Relaxed point defects in WSi2 (I4/mmm)

Each is one defect in a periodic cell, named by the atoms that it adds and removes. Nearby atoms may have rearranged, and its site needn't be the most stable one. Unless it was free, the lattice is the bulk crystal's, which may come from another functional.

As in place of one W atom (AsSi40W19), relaxed in r2SCAN:
60
Lattice="3.2117 9.6352 0 9.6352 -3.2117 0 -6.4235 -3.2117 -7.8035" pbc="T T T"
Si 1.536 -4.754 -6.501
Si -1.616 -1.585 -6.503
Si 1.585 -1.616 -6.503
Si 4.818 -1.606 -6.505
Si -4.754 -1.536 -6.501
Si 4.754 1.536 -6.501
Si -1.585 1.616 -6.503
Si 1.616 1.585 -6.503
Si -1.536 4.754 -6.501
Si 1.606 4.818 -6.505
Si -0.014 -3.208 -5.184
Si 3.212 -3.21 -5.196
Si -3.208 0.014 -5.184
Si 0 0 -5.187
Si 3.208 -0.014 -5.184
Si 6.424 -0.001 -5.196
Si 0.014 3.208 -5.184
Si 3.21 3.212 -5.196
Si 0.001 6.424 -5.196
Si 6.423 3.212 -5.136
W -1.615 -1.608 -3.893
W 1.608 -1.615 -3.893
W 4.818 -1.606 -3.902
W -1.608 1.615 -3.893
W 1.615 1.608 -3.893
W 4.809 1.603 -3.911
W 8.032 1.597 -3.911
W 1.606 4.818 -3.902
W 4.815 4.827 -3.911
W 8.038 4.82 -3.911
Si 0 0 -2.667
Si 6.422 -3.212 -2.607
Si 3.213 0 -2.607
Si 6.409 0.004 -2.619
Si 0 3.213 -2.607
Si 3.215 3.226 -2.619
Si 6.423 3.212 -2.616
Si 9.632 3.198 -2.619
Si 3.212 6.422 -2.607
Si 6.438 6.42 -2.619
Si 4.818 -1.606 -1.298
Si 7.96 -1.542 -1.302
Si 4.808 1.627 -1.3
Si 8.008 1.596 -1.3
Si 1.67 1.676 -1.302
Si 11.177 4.748 -1.302
Si 1.606 4.818 -1.298
Si 4.839 4.827 -1.3
Si 8.039 4.797 -1.3
Si 4.887 7.966 -1.302
As 0 0 0
W 3.202 0.004 0
W 6.374 0.017 0
W 9.631 -0.01 0
W 6.423 3.212 0
W 9.619 3.162 0
W 3.228 3.261 0
W 3.216 6.433 0
W 6.473 6.407 0
W 9.645 6.42 0

As in place of one Si atom (AsSi39W20), relaxed in r2SCAN:
60
Lattice="3.2117 9.6352 0 9.6352 -3.2117 0 -6.4235 -3.2117 -7.8035" pbc="T T T"
W -3.215 -3.212 -7.801
W 3.212 -3.215 -7.801
W 0 0 -7.797
W -3.212 3.215 -7.801
W 3.215 3.212 -7.801
Si 1.568 -4.779 -6.537
Si -4.779 -1.568 -6.537
Si -1.605 -1.603 -6.515
Si 1.603 -1.605 -6.515
Si 4.818 -1.606 -6.516
Si -1.603 1.605 -6.515
Si 1.605 1.603 -6.515
Si 4.779 1.568 -6.537
Si -1.568 4.779 -6.537
Si 1.606 4.818 -6.516
Si -0.006 -3.206 -5.185
Si 3.211 -3.198 -5.188
Si -3.206 0.006 -5.185
Si 0 0 -5.187
Si 3.206 -0.006 -5.185
Si 6.424 -0.014 -5.188
Si 0.006 3.206 -5.185
Si 3.198 3.211 -5.188
As 6.423 3.212 -5.191
Si 0.014 6.424 -5.188
W -1.608 -1.604 -3.9
W 1.604 -1.608 -3.9
W 4.818 -1.606 -3.899
W -1.604 1.608 -3.9
W 1.608 1.604 -3.9
W 4.817 1.606 -3.903
W 8.03 1.605 -3.903
W 1.606 4.818 -3.899
W 4.817 4.818 -3.903
W 8.03 4.818 -3.903
Si 6.427 -3.207 -2.611
Si 0 0 -2.612
Si 3.208 -0.005 -2.611
Si 6.423 -0.001 -2.615
Si 0.005 3.208 -2.611
Si 3.21 3.212 -2.615
Si 6.423 3.212 -2.556
Si 9.637 3.211 -2.615
Si 3.207 6.427 -2.611
Si 6.424 6.425 -2.615
Si 4.818 -1.606 -1.289
Si 8.033 -1.608 -1.291
Si 1.603 1.602 -1.291
Si 4.81 1.605 -1.287
Si 8.03 1.598 -1.287
Si 1.606 4.818 -1.289
Si 4.817 4.825 -1.287
Si 8.037 4.818 -1.287
Si 11.244 4.821 -1.291
Si 4.814 8.032 -1.291
W 0 0 -0.01
W 6.417 0.004 -0.004
W 3.215 3.218 -0.004
W 9.632 3.205 -0.004
W 6.43 6.42 -0.004
